Relaxed point defects in TiNiCu2 (I4/mmm)

Each is one defect in a periodic cell, named by the atoms that it adds and removes. Nearby atoms may have rearranged, and its site needn't be the most stable one. Unless it was free, the lattice is the bulk crystal's, which may come from another functional.

One Ti vacancy (Cu32Ni16Ti15), relaxed in r2SCAN:
63
Lattice="7.1717 7.1717 0 -7.1717 7.1717 0 0 -7.1717 7.5982" pbc="T T T"
Ni -1.819 1.819 0
Ni 1.819 1.819 0
Ti -3.586 3.586 0
Ti 0 3.594 0
Ti 3.586 3.586 0
Ni -5.353 5.353 0
Ni -1.789 5.383 0
Ni 1.789 5.383 0
Ni 5.353 5.353 0
Ti -3.578 7.172 0
Ti 0 7.172 0
Ti 3.578 7.172 0
Ni -1.789 8.96 0
Ni 1.789 8.96 0
Ti 0 10.749 0
Cu 0 1.753 1.828
Cu -5.418 7.172 1.828
Cu 5.418 7.172 1.828
Cu 0 12.59 1.828
Cu -3.586 1.788 1.904
Cu 3.586 1.788 1.904
Cu -5.384 3.586 1.904
Cu -1.788 3.586 1.904
Cu 1.788 3.586 1.904
Cu 5.384 3.586 1.904
Cu -3.586 5.384 1.904
Cu 0 5.382 1.908
Cu 3.586 5.384 1.904
Cu -1.79 7.172 1.908
Cu 1.79 7.172 1.908
Cu 0 8.961 1.908
Ni 0 -3.586 3.799
Ti -1.78 -1.78 3.772
Ti 1.78 -1.78 3.772
Ni -3.586 0 3.799
Ni 0 0 3.786
Ni 3.586 0 3.799
Ti -5.392 1.78 3.826
Ti -1.78 1.78 3.772
Ti 1.78 1.78 3.772
Ti 5.392 1.78 3.826
Ni -3.586 3.586 3.799
Ni 0 3.586 3.799
Ni 3.586 3.586 3.799
Ti -1.78 5.392 3.826
Ti 1.78 5.392 3.826
Ni 0 7.172 3.812
Cu -1.788 -3.586 5.694
Cu 1.788 -3.586 5.694
Cu -3.586 -1.788 5.694
Cu 0 -1.79 5.69
Cu 3.586 -1.788 5.694
Cu -1.79 0 5.69
Cu 1.79 0 5.69
Cu -3.586 1.788 5.694
Cu 0 1.79 5.69
Cu 3.586 1.788 5.694
Cu -1.788 3.586 5.694
Cu 1.788 3.586 5.694
Cu 0 -5.418 5.77
Cu -5.418 0 5.77
Cu 5.418 0 5.77
Cu 0 5.418 5.77

One Ni vacancy (Cu32Ni15Ti16), relaxed in r2SCAN:
63
Lattice="7.1717 7.1717 0 -7.1717 7.1717 0 0 -7.1717 7.5982" pbc="T T T"
Ti -3.586 3.586 0
Ti 0 3.586 0
Ti 3.586 3.586 0
Ni -1.801 5.37 0.022
Ni 1.801 5.37 0.022
Ti -3.586 7.172 0
Ti 0 7.172 0.033
Ti 3.586 7.172 0
Ni -1.801 8.973 0.022
Ni 1.801 8.973 0.022
Ti 0 10.758 0
Cu -3.569 1.794 1.908
Cu 0 1.773 1.861
Cu 3.569 1.794 1.908
Cu -5.377 3.603 1.908
Cu -1.794 3.569 1.908
Cu 1.794 3.569 1.908
Cu 5.377 3.603 1.908
Cu -3.603 5.377 1.908
Cu 0 5.368 1.918
Cu 3.603 5.377 1.908
Cu -5.399 7.172 1.861
Cu -1.804 7.172 1.918
Cu 1.804 7.172 1.918
Cu 5.399 7.172 1.861
Cu 0 8.975 1.918
Cu 0 12.57 1.861
Ni 0 -3.548 3.799
Ti -1.734 -1.734 3.799
Ti 1.734 -1.734 3.799
Ni -3.548 0 3.799
Ni 3.548 0 3.799
Ti -1.734 1.734 3.799
Ti 1.734 1.734 3.799
Ti -5.372 1.8 3.799
Ti 5.372 1.8 3.799
Ni 0 3.548 3.799
Ni -3.586 3.586 3.799
Ni 3.586 3.586 3.799
Ti -1.8 5.372 3.799
Ti 1.8 5.372 3.799
Ni 0 7.172 3.799
Cu -1.794 -3.569 5.69
Cu 1.794 -3.569 5.69
Cu -3.569 -1.794 5.69
Cu 0 -1.773 5.737
Cu 3.569 -1.794 5.69
Cu -1.773 0 5.737
Cu 1.773 0 5.737
Cu -3.569 1.794 5.69
Cu 0 1.773 5.737
Cu 3.569 1.794 5.69
Cu -1.794 3.569 5.69
Cu 1.794 3.569 5.69
Cu 0 5.368 5.68
Cu -1.804 7.172 5.68
Cu 1.804 7.172 5.68
Cu 0 8.975 5.68
Ni -5.37 1.801 7.577
Ni 5.37 1.801 7.577
Ni -1.801 5.37 7.577
Ni 1.801 5.37 7.577
Ti 0 7.172 7.565

One Cu vacancy (Cu31Ni16Ti16), relaxed in r2SCAN:
63
Lattice="7.1717 7.1717 0 -7.1717 7.1717 0 0 -7.1717 7.5982" pbc="T T T"
Ti 0 0.156 0.118
Ti 0 3.43 0.118
Cu 0 -1.786 1.899
Cu -3.579 1.793 1.9
Cu 3.579 1.793 1.9
Cu -1.824 3.617 1.9
Cu 1.824 3.617 1.9
Cu -3.586 5.379 1.9
Cu 0 5.371 1.899
Cu 3.586 5.379 1.9
Cu -5.347 7.14 1.9
Cu 5.347 7.14 1.9
Cu -1.792 7.172 1.9
Cu 1.792 7.172 1.9
Cu 0 8.965 1.9
Cu -1.792 10.757 1.9
Cu 1.792 10.757 1.9
Ti -1.637 1.793 3.681
Ti 1.637 1.793 3.681
Ni 0 -3.559 3.802
Ni 0 -0.095 3.8
Ni -3.568 0.051 3.804
Ni 3.568 0.051 3.804
Ni -3.568 3.535 3.804
Ni 3.568 3.535 3.804
Ni 0 3.68 3.8
Ti -5.334 5.355 3.806
Ti -1.837 5.403 3.806
Ti 1.837 5.403 3.806
Ti 5.334 5.355 3.806
Ni 0 7.145 3.802
Ti -1.762 8.965 3.805
Ti 1.762 8.965 3.805
Cu 0 -5.379 5.718
Cu 0 -1.852 5.732
Cu -3.586 -1.793 5.699
Cu 3.586 -1.793 5.699
Cu -5.378 0.025 5.719
Cu -1.768 -0.001 5.678
Cu 1.768 -0.001 5.678
Cu 5.378 0.025 5.719
Cu -3.527 1.793 5.666
Cu 0 1.793 5.68
Cu 3.527 1.793 5.666
Cu -5.378 3.561 5.719
Cu -1.768 3.586 5.678
Cu 1.768 3.586 5.678
Cu 5.378 3.561 5.719
Cu 0 5.438 5.732
Ti -3.61 -3.541 7.591
Ti 3.61 -3.541 7.591
Ni -1.742 -1.811 7.593
Ni 1.742 -1.811 7.593
Ti -3.562 -0.044 7.591
Ti 0 0.031 7.593
Ti 3.562 -0.044 7.591
Ni -5.284 1.793 7.597
Ni -1.819 1.793 7.595
Ni 1.819 1.793 7.595
Ni 5.284 1.793 7.597
Ti 0 3.555 7.593
Ni -1.742 5.397 7.593
Ni 1.742 5.397 7.593
